Relaxed crystal structures

Ti2Ni3 (Cmcm), relaxed in r2SCAN:
{"group": "Cmcm", "cell": {"a": 13.237, "b": 4.438, "c": 4.292}, "sites": [["Ti", "8g", 0.1094, 0.2286, 0.25], ["Ni", "4c", 0, 0.6995, 0.25], ["Ni", "8g", 0.2003, 0.7004, 0.25]]}

Hf2Ni3 (Cmcm), relaxed in r2SCAN:
{"group": "Cmcm", "cell": {"a": 13.929, "b": 4.577, "c": 4.573}, "sites": [["Hf", "8g", 0.1112, 0.246, 0.25], ["Ni", "4c", 0, 0.7392, 0.25], ["Ni", "8g", 0.2008, 0.7402, 0.25]]}

Th2Ni3 (Cmcm), relaxed in r2SCAN:
{"group": "Cmcm", "cell": {"a": 3.763, "b": 25.945, "c": 3.989}, "sites": [["Th", "4c", 0, 0.4312, 0.25], ["Th", "4c", 0, 0.697, 0.25], ["Ni", "4c", 0, 0.0253, 0.25], ["Ni", "4c", 0, 0.1169, 0.25], ["Ni", "4c", 0, 0.8185, 0.25]]}
